Relaxed point defects in LaVO4 (I41/amd)

Each is one defect in a periodic cell, named by the atoms that it adds and removes. Nearby atoms may have rearranged, and its site needn't be the most stable one. Unless it was free, the lattice is the bulk crystal's, which may come from another functional.

One La vacancy (La7O32V8, charge -1), loosely relaxed in HSE06:
47
Lattice="0 7.468 -6.5431 7.468 0 -6.5431 -7.468 0 -6.5431" pbc="T T T"
O -1.396 5.605 -16.721
O 1.233 5.551 -16.707
V -0.083 5.605 -15.572
O -3.823 6.945 -15.076
O 3.642 6.948 -15.038
O -0.122 4.219 -14.646
O -0.051 7.01 -14.638
V -3.886 5.61 -13.979
V 3.725 5.595 -13.97
La 0.053 2.056 -13.756
O -2.624 5.558 -12.92
O 2.493 5.583 -12.862
O 5.066 5.575 -12.87
O -5.201 5.657 -12.858
O 0.034 0.551 -11.719
O 0.123 3.161 -11.603
O -3.761 3.191 -11.184
O 3.856 3.184 -11.178
O 0.465 7.407 -11.082
La -3.839 5.606 -10.708
La 3.705 5.62 -10.74
V 0.08 1.849 -10.599
O 1.092 6.408 -10.267
O -1.584 5.672 -9.797
O 1.415 1.838 -9.505
O -1.254 1.918 -9.505
O -6.065 1.942 -9.37
La -3.618 1.879 -8.981
La 3.795 1.869 -8.993
V -0.161 5.791 -9
O 3.536 4.295 -8.571
O -3.802 4.256 -8.51
O 0.131 4.409 -8.061
O -0.207 7.008 -7.821
La 0.082 1.749 -7.453
O -2.308 1.842 -6.819
O 2.451 1.838 -6.816
O -4.954 1.876 -6.777
O 5.084 1.94 -6.813
V -3.626 1.869 -5.719
V 3.767 1.885 -5.729
La -0.061 5.62 -5.724
O 0.084 2.714 -5.189
O -3.651 0.557 -4.631
O 3.815 0.569 -4.646
V 0.162 1.628 -3.902
O -1.208 1.715 -2.934

One La vacancy (La7O32V8, charge -3), relaxed in HSE06:
47
Lattice="0 7.468 -6.5431 7.468 0 -6.5431 -7.468 0 -6.5431" pbc="T T T"
O -1.34 5.603 -16.687
O 1.34 5.601 -16.687
V 0 5.605 -15.578
O -3.729 6.944 -15.028
O 3.727 6.945 -15.029
O 0 7.013 -14.655
O -0.001 4.201 -14.649
La 0.001 1.956 -13.867
V -3.77 5.598 -13.94
V 3.77 5.598 -13.94
O -2.506 5.596 -12.877
O 2.506 5.593 -12.877
O -5.078 5.601 -12.828
O 5.078 5.603 -12.827
O 0.003 0.524 -11.712
O 0 3.095 -11.662
O -3.739 3.18 -11.187
O 3.74 3.179 -11.187
La -3.649 5.598 -10.673
La 3.648 5.598 -10.673
V 0 1.831 -10.599
O -1.407 5.606 -9.884
O 1.407 5.604 -9.885
O -1.346 1.873 -9.51
O 1.347 1.875 -9.51
La -3.734 1.864 -8.998
La 3.735 1.864 -8.996
V 0 5.604 -8.962
O -3.732 4.251 -8.485
O 3.735 4.252 -8.486
O -0.001 4.266 -7.85
O 0.001 6.943 -7.85
La 0.001 1.788 -7.322
O -5.048 1.861 -6.807
O -2.42 1.868 -6.807
O 2.421 1.87 -6.807
O 5.049 1.86 -6.806
V -3.734 1.865 -5.725
V 3.735 1.865 -5.725
La 0 5.603 -5.722
O 0 3.215 -5.171
O 0.003 0.643 -5.116
O 3.74 0.55 -4.643
O -3.74 0.55 -4.643
V 0.001 1.909 -4.056
O -1.346 1.867 -2.968
O 1.347 1.869 -2.965

One La vacancy (La7O32V8, charge -2, atomic moments summing to 0.8 μB), loosely relaxed in HSE06:
47
Lattice="0 7.468 -6.5431 7.468 0 -6.5431 -7.468 0 -6.5431" pbc="T T T"
O -1.327 5.603 -16.657
O 1.331 5.6 -16.655
V 0.002 5.603 -15.525
O -3.789 6.931 -15.056
O 3.784 6.933 -15.052
O -0.001 4.215 -14.594
O 0.003 6.994 -14.597
V -3.8 5.601 -13.952
V 3.804 5.601 -13.952
La 0.001 2.002 -13.82
O -2.546 5.604 -12.875
O 2.551 5.597 -12.874
O -5.116 5.598 -12.838
O 5.121 5.603 -12.84
O 0.003 0.527 -11.698
O -0.003 3.111 -11.611
O -3.76 3.187 -11.181
O 3.763 3.186 -11.181
La -3.775 5.603 -10.701
La 3.782 5.601 -10.704
V 0 1.827 -10.567
O -1.349 5.606 -9.963
O 1.353 5.607 -9.966
O -1.342 1.858 -9.477
O 1.342 1.862 -9.478
La -3.733 1.867 -8.993
La 3.734 1.866 -8.994
V 0 5.606 -8.904
O -3.677 4.269 -8.512
O 3.686 4.27 -8.511
O 0.002 4.269 -7.864
O 0.003 6.942 -7.863
La 0.001 1.739 -7.282
O -5.046 1.883 -6.8
O -2.421 1.851 -6.799
O 2.422 1.855 -6.8
O 5.047 1.881 -6.8
V -3.734 1.867 -5.717
V 3.735 1.868 -5.717
La 0.002 5.606 -5.668
O -0.003 3.212 -5.158
O 0.005 0.63 -5.068
O -3.761 0.548 -4.636
O 3.761 0.549 -4.637
V 0.001 1.913 -4.024
O -1.34 1.879 -2.934
O 1.342 1.884 -2.933

One La vacancy (La7O32V8, charge +3), loosely relaxed in HSE06:
47
Lattice="0 7.468 -6.5431 7.468 0 -6.5431 -7.468 0 -6.5431" pbc="T T T"
O 1.028 5.709 -16.575
V -0.332 6.012 -15.712
O 3.584 7.047 -15.119
O -3.974 6.994 -15.038
O -0.545 4.677 -14.43
V -3.987 5.626 -14.088
V 3.643 5.72 -14.022
La 0.162 1.975 -13.65
O -0.282 5.75 -13.553
O -1.528 6.479 -13.318
O 2.352 5.715 -12.965
O -5.174 5.542 -12.885
O -2.492 5.554 -12.942
O 4.945 5.703 -12.882
O 0.654 0.367 -11.89
O -3.64 3.334 -11.21
O 4.094 3.324 -11.184
O -0.485 2.552 -11.039
La 3.449 5.747 -10.883
La -3.829 5.755 -10.671
V 0.358 1.281 -10.474
O 5.946 5.666 -10.256
O 0.879 6.792 -10.2
O -1.607 5.7 -9.814
O 1.652 1.896 -9.579
O -5.955 1.875 -9.176
O -0.477 0.383 -9.081
La 4.038 1.923 -9.05
La -3.608 2.063 -8.983
V -0.19 5.89 -9.038
O 3.431 4.392 -8.67
O -3.876 4.406 -8.59
O 0.162 4.475 -8.069
O -0.311 7.014 -7.762
La 0.349 2.12 -7.418
O -2.131 2.097 -6.985
O 2.643 1.987 -6.873
O 5.252 2.048 -6.827
O -4.79 2.106 -6.734
La -0.17 5.641 -5.88
V -3.394 2.046 -5.767
V 3.92 2.012 -5.735
O 0.404 1.902 -5.149
O -3.402 0.672 -4.745
O 3.912 0.702 -4.621
V 0.411 1.125 -3.676
O -1.004 1.527 -2.878

One V vacancy (La8O32V7, charge -5), loosely relaxed in r2SCAN:
47
Lattice="0 7.468 -6.5431 7.468 0 -6.5431 -7.468 0 -6.5431" pbc="T T T"
O -1.375 5.633 -16.69
O 1.374 5.636 -16.691
V 0 5.63 -15.644
O -3.793 6.912 -14.99
O 3.791 6.913 -14.99
O 0.001 4.262 -14.675
O -0.005 6.884 -14.487
V -3.733 5.602 -13.901
V 3.734 5.602 -13.901
La -0.003 1.871 -13.624
O -5.044 5.546 -12.811
O 5.044 5.543 -12.812
O -2.424 5.659 -12.81
O 2.424 5.661 -12.812
La 0.001 5.515 -12.348
O -0.001 0.29 -12.082
O 0.001 3.452 -12.083
O -3.709 3.242 -11.119
O 3.707 3.242 -11.12
La -3.735 5.601 -10.625
La 3.735 5.601 -10.628
O -1.373 5.565 -10.15
O 1.374 5.568 -10.148
O -1.578 1.868 -9.185
O 1.578 1.872 -9.186
V 0 5.573 -9.101
La -3.642 1.866 -8.923
La 3.644 1.866 -8.923
O -3.789 4.289 -8.445
O 3.793 4.29 -8.445
O -0.003 6.943 -8.135
O 0.004 4.319 -7.943
La -0.002 1.867 -7.641
O -5.011 1.871 -6.778
O 5.008 1.863 -6.775
O -2.388 1.861 -6.591
O 2.385 1.866 -6.592
La -0.001 5.692 -5.801
V -3.754 1.866 -5.621
V 3.751 1.866 -5.62
O 0.001 0.515 -5.151
O 0 3.219 -5.153
O -3.766 0.491 -4.574
O 3.759 0.491 -4.574
V 0.001 1.868 -4.085
O -1.352 1.87 -3.02
O 1.353 1.869 -3.019

One V vacancy (La8O32V7, charge -3), loosely relaxed in r2SCAN:
47
Lattice="0 7.468 -6.5431 7.468 0 -6.5431 -7.468 0 -6.5431" pbc="T T T"
O -1.421 5.452 -16.559
O 1.294 5.793 -16.65
V -0.043 5.697 -15.55
O 3.694 6.843 -14.993
O -3.799 6.879 -15.009
O 0.142 4.34 -14.57
O -0.142 6.954 -14.384
V 3.705 5.515 -13.913
V -3.826 5.569 -13.901
La 0.044 2.071 -13.697
O 2.385 5.526 -12.82
O 5.014 5.54 -12.802
O -5.141 5.607 -12.792
O -2.5 5.557 -12.818
La -0.048 5.578 -12.241
O -0.061 3.45 -12.057
O -0.769 0.389 -11.163
O -3.541 3.161 -11.156
O 3.809 3.166 -11.244
La -3.787 5.549 -10.629
La 3.683 5.551 -10.633
O -1.47 1.094 -10.082
O 1.295 5.68 -10.021
O -1.396 5.764 -10.039
O -5.947 1.991 -9.56
O 1.581 1.811 -9.211
La -3.501 1.739 -9.101
La 3.707 1.82 -9.024
V -0.056 5.726 -8.951
O -3.728 4.194 -8.471
O 3.652 4.248 -8.448
O -0.132 4.374 -7.922
O -0.01 7.025 -7.811
La 0.198 1.91 -7.575
O 5.088 1.725 -6.877
O -2.316 1.857 -6.905
O -4.969 1.734 -6.797
O 2.476 2 -6.693
V -3.617 1.812 -5.767
V 3.832 1.822 -5.71
La -0.127 5.836 -5.614
O 0.13 0.703 -5.186
O 0.125 3.392 -5.158
O 3.592 0.445 -4.7
O -3.576 0.469 -4.682
V 0.159 2.028 -4.089
O -1.166 2.001 -2.991

One V vacancy (La8O32V7, charge -1), loosely relaxed in r2SCAN:
47
Lattice="0 7.468 -6.5431 7.468 0 -6.5431 -7.468 0 -6.5431" pbc="T T T"
O -1.375 5.772 -16.66
O 1.323 5.679 -16.615
V -0.039 5.789 -15.55
O -3.774 6.911 -14.997
O 3.709 6.899 -15.001
O -0.06 4.397 -14.594
O -0.083 7.034 -14.336
V -3.785 5.566 -13.915
V 3.723 5.569 -13.909
La -0.048 2.071 -13.578
O -5.097 5.544 -12.809
O -2.479 5.578 -12.819
O 2.408 5.581 -12.815
O 5.041 5.587 -12.809
La -0.048 5.582 -12.238
O -0.159 3.462 -11.977
O 0.354 0.566 -11.58
O 3.749 3.163 -11.214
O -3.716 3.158 -11.136
La -3.762 5.586 -10.634
La 3.7 5.563 -10.637
O 0.139 0.826 -10.182
O -1.378 5.708 -10.017
O 1.315 5.702 -10.029
O 1.265 1.495 -9.526
O 6.012 1.966 -9.511
La -3.954 1.835 -8.993
La 3.634 1.809 -9.036
V -0.028 5.672 -8.951
O -3.746 4.233 -8.463
O 3.688 4.235 -8.474
O -0.034 4.29 -7.911
O -0.021 6.965 -7.818
La 0.027 1.91 -7.288
O -2.41 1.875 -6.962
O -5.027 1.83 -6.815
O 4.974 1.757 -6.805
O 2.355 1.906 -6.795
V -3.678 1.842 -5.766
V 3.689 1.84 -5.704
La -0.011 5.685 -5.687
O -0.06 0.67 -5.094
O -0.064 3.286 -5.138
O -3.642 0.512 -4.683
O 3.662 0.52 -4.592
V -0.093 1.983 -3.997
O 1.255 1.978 -2.908

One V vacancy (La8O32V7, charge +1), loosely relaxed in r2SCAN:
47
Lattice="0 7.468 -6.5431 7.468 0 -6.5431 -7.468 0 -6.5431" pbc="T T T"
O 1.393 5.669 -16.65
O -1.236 5.726 -16.644
V 0.08 5.696 -15.535
O -3.644 6.855 -14.973
O 3.795 6.859 -14.974
O 0.035 4.349 -14.466
O 0.151 7.012 -14.423
V -3.65 5.53 -13.884
V 3.806 5.527 -13.885
La 0.025 2.011 -13.836
O -2.32 5.529 -12.782
O 2.48 5.527 -12.788
O 5.138 5.526 -12.786
O -4.981 5.551 -12.789
La 0.091 5.702 -12.236
O 0.56 3.278 -11.8
O -0.644 2.679 -11.37
O -3.778 3.115 -11.199
O 3.686 3.108 -11.135
La -3.644 5.519 -10.606
La 3.804 5.536 -10.61
O -0.303 1.532 -10.294
O -1.231 5.685 -10.043
O 1.402 5.764 -10.022
O -1.342 1.642 -9.356
La -3.749 1.781 -8.996
La 3.849 1.789 -8.981
V 0.08 5.703 -8.934
O -3.669 4.197 -8.439
O 3.809 4.2 -8.441
O 0.115 4.314 -7.901
O 0.043 6.984 -7.754
La -0.052 1.918 -7.328
O 2.402 1.826 -6.927
O -5.067 1.709 -6.809
O -2.412 1.82 -6.767
O 5.048 1.769 -6.82
V 3.688 1.796 -5.753
V -3.756 1.785 -5.694
La 0.08 5.55 -5.709
O 0.006 3.237 -5.169
O 0.01 0.61 -5.15
O 3.664 0.477 -4.655
O -3.743 0.474 -4.575
V 0.016 1.921 -4.049
O 1.328 1.923 -2.955
O -1.299 1.926 -2.938

One V vacancy (La8O32V7, charge +3), loosely relaxed in r2SCAN:
47
Lattice="0 7.468 -6.5431 7.468 0 -6.5431 -7.468 0 -6.5431" pbc="T T T"
O -1.335 5.649 -16.654
O 1.278 5.645 -16.629
V -0.042 5.621 -15.528
O -3.752 6.907 -14.996
O 3.695 6.899 -14.994
O -0.04 4.285 -14.413
O -0.052 6.977 -14.447
La 0 1.872 -13.998
V -3.764 5.573 -13.904
V 3.707 5.563 -13.902
O -5.096 5.587 -12.804
O -2.424 5.561 -12.818
O 2.371 5.556 -12.807
O 5.047 5.571 -12.817
La -0.025 5.7 -12.274
O -0.049 3.072 -11.332
O -0.755 2.059 -11.175
O -3.69 3.14 -11.172
O 3.74 3.149 -11.171
La -3.757 5.571 -10.635
La 3.713 5.577 -10.639
O 0.312 1.119 -10.089
O -1.336 5.585 -10.099
O 1.284 5.608 -10.089
O 1.216 1.957 -9.908
La -3.853 1.832 -8.988
La 3.819 1.838 -8.984
V -0.026 5.589 -8.986
O -3.752 4.232 -8.458
O 3.695 4.237 -8.457
O -0.021 4.202 -7.947
O -0.034 6.894 -7.829
La 0.002 1.873 -7.261
O -2.441 1.837 -6.896
O 2.41 1.833 -6.851
O -5.138 1.833 -6.763
O 5.104 1.817 -6.823
V -3.744 1.839 -5.733
V 3.748 1.83 -5.742
La -0.025 5.487 -5.733
O -0.014 0.564 -5.192
O -0.009 3.178 -5.198
O -3.735 0.53 -4.623
O 3.769 0.533 -4.619
V -0.006 1.871 -4.089
O -1.311 1.87 -2.981
O 1.302 1.868 -2.977

One V vacancy (La8O32V7, charge -4, atomic moments summing to 0.9 μB), relaxed in r2SCAN:
47
Lattice="0 7.468 -6.5431 7.468 0 -6.5431 -7.468 0 -6.5431" pbc="T T T"
O -1.362 5.641 -16.686
O 1.363 5.644 -16.682
V 0 5.636 -15.623
O -3.79 6.912 -15
O 3.797 6.911 -14.998
O 0.009 4.266 -14.644
O -0.018 6.885 -14.46
V -3.734 5.598 -13.908
V 3.736 5.598 -13.907
La -0.001 1.862 -13.721
O -5.046 5.541 -12.817
O 5.05 5.54 -12.816
O -2.422 5.657 -12.817
O 2.421 5.657 -12.819
La -0.002 5.502 -12.33
O 0.054 0.335 -12.058
O -0.054 3.389 -12.065
O -3.693 3.227 -11.141
O 3.687 3.224 -11.139
La -3.734 5.597 -10.632
La 3.735 5.593 -10.638
O -1.362 5.541 -10.14
O 1.362 5.544 -10.143
O 1.525 1.802 -9.216
O -1.524 1.916 -9.218
V 0.001 5.552 -9.08
La -3.639 1.866 -8.955
La 3.642 1.86 -8.957
O -3.792 4.283 -8.453
O 3.79 4.282 -8.454
O -0.009 6.922 -8.101
O 0.018 4.303 -7.915
La 0 1.859 -7.552
O 5.017 1.844 -6.816
O -5.019 1.872 -6.82
O -2.4 1.854 -6.636
O 2.4 1.872 -6.639
La 0.002 5.693 -5.784
V -3.767 1.86 -5.657
V 3.765 1.861 -5.655
O 0.001 0.511 -5.16
O 0.001 3.209 -5.163
O -3.777 0.497 -4.597
O 3.773 0.498 -4.593
V 0 1.861 -4.09
O -1.35 1.862 -3.021
O 1.351 1.862 -3.021

One V vacancy (La8O32V7, charge -2, atomic moments summing to 0.8 μB), loosely relaxed in r2SCAN:
47
Lattice="0 7.468 -6.5431 7.468 0 -6.5431 -7.468 0 -6.5431" pbc="T T T"
O -1.379 5.587 -16.68
O 1.304 5.808 -16.69
V -0.041 5.74 -15.596
O -3.749 6.942 -14.981
O 3.727 6.905 -14.986
O 0.072 4.358 -14.642
O -0.156 6.986 -14.419
V -3.765 5.609 -13.893
V 3.716 5.593 -13.889
La 0.01 2.059 -13.692
O -5.091 5.581 -12.797
O -2.462 5.596 -12.793
O 5.04 5.588 -12.801
O 2.409 5.655 -12.791
La -0.027 5.559 -12.27
O 0.006 3.451 -12.067
O -0.416 0.511 -11.655
O 3.816 3.206 -11.222
O -3.539 3.201 -11.046
La -3.754 5.613 -10.612
La 3.703 5.589 -10.617
O -0.964 0.989 -10.517
O -1.373 5.718 -10.046
O 1.326 5.666 -10.03
O 1.519 1.853 -9.125
La -3.798 1.85 -8.955
La 3.647 1.865 -8.972
V -0.029 5.676 -8.972
O -3.786 4.256 -8.433
O 3.732 4.295 -8.445
O -0.097 4.32 -7.916
O 0.015 6.964 -7.837
La 0.202 1.89 -7.444
O -2.361 1.888 -6.924
O -4.983 1.801 -6.779
O 5.067 1.815 -6.819
O 2.456 1.97 -6.561
V -3.622 1.855 -5.735
La -0.037 5.595 -5.731
V 3.852 1.88 -5.623
O 0.064 3.267 -5.167
O 0.07 0.613 -5.12
O -3.602 0.517 -4.66
O 3.762 0.53 -4.542
V 0.059 1.942 -4.051
O -1.279 1.946 -3.001
O 1.401 1.947 -2.937

One V vacancy (La8O32V7, atomic moments summing to 0.9 μB), loosely relaxed in r2SCAN:
47
Lattice="0 7.468 -6.5431 7.468 0 -6.5431 -7.468 0 -6.5431" pbc="T T T"
O -1.322 5.796 -16.746
O 1.325 5.797 -16.746
V 0.002 5.743 -15.626
O -3.725 6.868 -15.035
O 3.728 6.867 -15.035
O 0.003 4.335 -14.695
O 0 6.991 -14.449
V -3.736 5.537 -13.943
V 3.74 5.536 -13.943
La -0.003 2.051 -13.827
O -5.068 5.53 -12.853
O 5.07 5.528 -12.851
O -2.429 5.561 -12.843
O 2.433 5.563 -12.843
La 0.002 5.48 -12.285
O -0.001 3.328 -12.11
O -3.724 3.12 -11.199
O 3.718 3.121 -11.198
La -3.723 5.534 -10.67
La 3.726 5.533 -10.666
O -0.001 1.505 -10.33
O -1.335 5.635 -10.047
O 1.337 5.635 -10.047
O -1.128 1.766 -9.595
O 1.124 1.771 -9.592
La -3.766 1.786 -9.027
La 3.761 1.788 -9.026
V 0.001 5.636 -8.973
O -3.761 4.2 -8.494
O 3.765 4.2 -8.494
O 0 4.264 -7.908
O -0.002 6.918 -7.802
La -0.003 1.861 -7.269
O -2.412 1.831 -6.881
O 2.405 1.83 -6.882
O -5.045 1.722 -6.828
O 5.038 1.719 -6.826
V -3.719 1.795 -5.75
La 0.002 5.51 -5.772
V 3.711 1.793 -5.75
O -0.001 3.212 -5.165
O -0.003 0.569 -5.113
O -3.698 0.479 -4.643
O 3.692 0.477 -4.643
V -0.002 1.887 -4.037
O -1.352 1.893 -2.975
O 1.348 1.891 -2.975

One V vacancy (La8O32V7, charge +2, atomic moments summing to 0.9 μB), relaxed in r2SCAN:
47
Lattice="0 7.468 -6.5431 7.468 0 -6.5431 -7.468 0 -6.5431" pbc="T T T"
O 1.277 5.611 -16.633
O -1.338 5.653 -16.644
V -0.035 5.616 -15.523
O -3.75 6.907 -14.997
O 3.674 6.906 -14.996
O -0.045 4.275 -14.422
O -0.024 6.941 -14.413
La -0.006 1.889 -13.959
V -3.767 5.572 -13.903
V 3.699 5.572 -13.902
O -5.101 5.582 -12.805
O -2.433 5.556 -12.811
O 2.369 5.554 -12.799
O 5.036 5.594 -12.814
La -0.034 5.644 -12.25
O 0.029 3.045 -11.505
O -0.694 2.007 -11.27
O -3.707 3.152 -11.17
O 3.773 3.156 -11.199
La -3.759 5.581 -10.63
La 3.701 5.572 -10.634
O -1.348 5.627 -10.073
O 1.278 5.622 -10.061
O 0.243 1.159 -10.016
O 1.188 1.993 -9.764
La -3.845 1.839 -8.998
La 3.789 1.84 -9.011
V -0.038 5.609 -8.964
O -3.75 4.238 -8.456
O 3.692 4.243 -8.461
O -0.058 4.23 -7.915
O -0.03 6.912 -7.8
La 0.023 1.858 -7.302
O -2.418 1.836 -6.919
O 5.076 1.846 -6.853
O -5.102 1.831 -6.8
O 2.409 1.839 -6.84
V -3.722 1.84 -5.754
V 3.753 1.843 -5.741
La -0.038 5.482 -5.72
O -0.008 0.54 -5.19
O -0.012 3.162 -5.196
O -3.719 0.531 -4.644
O 3.782 0.536 -4.622
V -0.009 1.848 -4.086
O -1.319 1.847 -2.985
O 1.305 1.851 -2.977

One V vacancy (La8O32V7, charge +3), loosely relaxed in HSE06:
47
Lattice="0 7.468 -6.5431 7.468 0 -6.5431 -7.468 0 -6.5431" pbc="T T T"
O -1.319 5.648 -16.663
O 1.26 5.665 -16.66
V -0.032 5.639 -15.552
O -3.765 6.895 -14.988
O 3.702 6.897 -14.992
O -0.043 7.008 -14.488
O -0.021 4.321 -14.43
La 0.002 1.879 -14.042
V -3.764 5.566 -13.904
V 3.7 5.569 -13.907
O -5.087 5.564 -12.81
O -2.439 5.568 -12.815
O 2.378 5.574 -12.812
O 5.026 5.568 -12.819
La -0.033 5.735 -12.305
O -0.077 3.039 -11.224
O 3.726 3.132 -11.159
O -0.768 2.038 -11.109
O -3.676 3.126 -11.144
La -3.761 5.573 -10.63
La 3.704 5.568 -10.629
O 0.297 1.095 -10.16
O -1.32 5.582 -10.109
O 1.265 5.601 -10.103
O 1.193 1.916 -10.023
La -3.863 1.828 -8.952
La 3.867 1.832 -8.961
V -0.026 5.583 -9.001
O -3.771 4.242 -8.453
O 3.707 4.241 -8.451
O -0.024 4.192 -7.97
O -0.03 6.887 -7.853
La 0.006 1.877 -7.223
O -2.454 1.841 -6.867
O 2.447 1.844 -6.831
O 5.128 1.823 -6.778
O -5.15 1.837 -6.747
La -0.036 5.477 -5.769
V -3.756 1.839 -5.717
V 3.763 1.833 -5.708
O -0.002 0.577 -5.188
O 0.002 3.172 -5.192
O -3.754 0.544 -4.613
O 3.771 0.543 -4.601
V 0.003 1.873 -4.09
O -1.292 1.871 -2.993
O 1.301 1.87 -2.986

One V vacancy (La8O32V7, charge +2, atomic moments summing to 0.9 μB), loosely relaxed in HSE06:
47
Lattice="0 7.468 -6.5431 7.468 0 -6.5431 -7.468 0 -6.5431" pbc="T T T"
O -1.341 5.669 -16.656
O 1.254 5.667 -16.645
V -0.047 5.65 -15.539
O -3.757 6.891 -14.985
O 3.671 6.885 -14.985
O -0.042 4.316 -14.464
O -0.065 6.983 -14.441
La -0.014 1.896 -13.889
V -3.773 5.564 -13.9
V 3.689 5.56 -13.9
O -5.096 5.566 -12.807
O -2.453 5.555 -12.808
O 2.37 5.553 -12.802
O 5.015 5.575 -12.814
La -0.047 5.644 -12.257
O -0.14 3.138 -11.726
O -0.799 2.075 -11.39
O -3.764 3.129 -11.17
O 3.8 3.139 -11.185
La -3.77 5.565 -10.625
La 3.69 5.566 -10.625
O -1.347 5.607 -10.052
O 1.258 5.583 -10.056
O 0.58 1.186 -10.043
O 1.384 2.121 -9.981
La -3.847 1.827 -8.971
La 3.874 1.825 -8.964
V -0.044 5.572 -8.961
O -3.763 4.237 -8.45
O 3.693 4.242 -8.45
O -0.062 4.186 -7.924
O -0.033 6.859 -7.798
La -0.011 1.844 -7.213
O -2.427 1.823 -6.901
O -5.09 1.824 -6.751
O 2.388 1.823 -6.841
O 5.024 1.825 -6.839
V -3.712 1.83 -5.726
V 3.709 1.829 -5.728
La -0.047 5.458 -5.736
O -0.003 0.547 -5.131
O 0.007 3.141 -5.15
O -3.707 0.533 -4.622
O 3.732 0.536 -4.616
V 0.017 1.844 -4.028
O 1.316 1.842 -2.932
O -1.284 1.855 -2.941

One V vacancy (La8O32V7, charge +1), loosely relaxed in HSE06:
47
Lattice="0 7.468 -6.5431 7.468 0 -6.5431 -7.468 0 -6.5431" pbc="T T T"
O -1.226 5.734 -16.65
O 1.385 5.687 -16.655
V 0.081 5.705 -15.546
O -3.643 6.845 -14.97
O 3.808 6.844 -14.972
O 0.044 4.364 -14.485
O 0.142 7.01 -14.436
La 0.031 2.011 -13.857
V -3.646 5.529 -13.883
V 3.809 5.523 -13.887
O -4.969 5.545 -12.798
O -2.325 5.53 -12.787
O 2.491 5.531 -12.796
O 5.132 5.515 -12.794
La 0.099 5.689 -12.242
O 0.465 3.252 -11.802
O -0.704 2.674 -11.35
O -3.768 3.102 -11.209
O 3.673 3.098 -11.127
La -3.645 5.52 -10.614
La 3.804 5.534 -10.615
O -0.349 1.635 -10.301
O -1.22 5.663 -10.039
O 1.396 5.737 -10.022
O -1.323 1.747 -9.345
La -3.735 1.781 -8.987
La 3.867 1.787 -8.971
V 0.084 5.682 -8.941
O -3.674 4.207 -8.44
O 3.815 4.211 -8.438
O 0.12 4.307 -7.906
O 0.047 6.952 -7.761
La -0.05 1.912 -7.301
O 2.423 1.816 -6.919
O -5.067 1.723 -6.8
O 5.052 1.766 -6.82
O -2.425 1.823 -6.74
V 3.705 1.793 -5.752
V -3.768 1.789 -5.686
La 0.084 5.519 -5.717
O 0.016 3.217 -5.161
O 0.022 0.607 -5.133
O 3.694 0.487 -4.655
O -3.755 0.487 -4.571
V 0.024 1.912 -4.043
O 1.328 1.916 -2.957
O -1.285 1.917 -2.942

One V vacancy (La8O32V7, atomic moments summing to 0.9 μB), loosely relaxed in HSE06:
47
Lattice="0 7.468 -6.5431 7.468 0 -6.5431 -7.468 0 -6.5431" pbc="T T T"
O -1.315 5.796 -16.764
O 1.316 5.797 -16.764
V 0 5.756 -15.651
O -3.732 6.859 -15.034
O 3.734 6.86 -15.033
O 0 4.352 -14.74
O -0.001 6.992 -14.47
V -3.74 5.535 -13.948
V 3.743 5.535 -13.948
La -0.002 2.07 -13.834
O -5.058 5.523 -12.86
O 5.06 5.523 -12.859
O -2.443 5.56 -12.854
O 2.444 5.562 -12.856
La 0.002 5.486 -12.305
O -0.001 3.358 -12.166
O -3.72 3.112 -11.197
O 3.716 3.112 -11.197
La -3.723 5.535 -10.671
La 3.724 5.534 -10.674
O 0 1.507 -10.251
O -1.326 5.609 -10.05
O 1.328 5.61 -10.049
O -1.107 1.764 -9.544
O 1.105 1.768 -9.54
La -3.777 1.792 -9.019
La 3.771 1.792 -9.02
V 0 5.601 -8.981
O -3.761 4.21 -8.495
O 3.764 4.21 -8.495
O 0 4.248 -7.909
O 0 6.874 -7.822
La -0.002 1.854 -7.236
O -2.427 1.832 -6.865
O 2.423 1.834 -6.866
O -5.041 1.731 -6.821
O 5.037 1.731 -6.82
La 0 5.493 -5.794
V -3.728 1.798 -5.745
V 3.723 1.797 -5.745
O -0.001 3.205 -5.158
O -0.003 0.591 -5.092
O -3.699 0.49 -4.642
O 3.695 0.49 -4.641
V -0.002 1.898 -4.029
O -1.344 1.904 -2.976
O 1.34 1.903 -2.976

One V vacancy (La8O32V7, charge -1), loosely relaxed in HSE06:
47
Lattice="0 7.468 -6.5431 7.468 0 -6.5431 -7.468 0 -6.5431" pbc="T T T"
O 1.378 5.762 -16.661
O -1.296 5.674 -16.616
V 0.055 5.767 -15.553
O -3.703 6.903 -14.999
O 3.8 6.908 -14.987
O 0.078 4.387 -14.611
O 0.085 7.01 -14.357
V -3.713 5.587 -13.907
V 3.806 5.571 -13.912
La 0.03 2.057 -13.569
O 5.107 5.545 -12.809
O -5.021 5.601 -12.813
O -2.41 5.605 -12.817
O 2.506 5.586 -12.827
La 0.062 5.569 -12.245
O 0.117 3.471 -12.02
O -0.36 0.568 -11.554
O -3.777 3.172 -11.218
O 3.711 3.162 -11.131
La -3.686 5.581 -10.629
La 3.776 5.596 -10.633
O -0.136 0.929 -10.204
O -1.29 5.662 -10.023
O 1.384 5.671 -10.013
O -1.307 1.504 -9.533
La -3.636 1.82 -9.042
La 3.955 1.848 -8.984
V 0.044 5.632 -8.951
O -3.672 4.252 -8.468
O 3.77 4.258 -8.452
O 0.052 4.261 -7.913
O 0.032 6.913 -7.823
La -0.057 1.882 -7.282
O 2.401 1.88 -6.957
O -4.983 1.785 -6.791
O -2.379 1.903 -6.775
O 5.001 1.853 -6.8
V 3.657 1.86 -5.764
V -3.71 1.854 -5.694
La 0.024 5.666 -5.687
O 0.036 0.667 -5.092
O 0.052 3.261 -5.131
O 3.632 0.534 -4.693
O -3.687 0.544 -4.586
V 0.079 1.964 -3.996
O 1.437 1.94 -2.988
O -1.259 1.966 -2.909
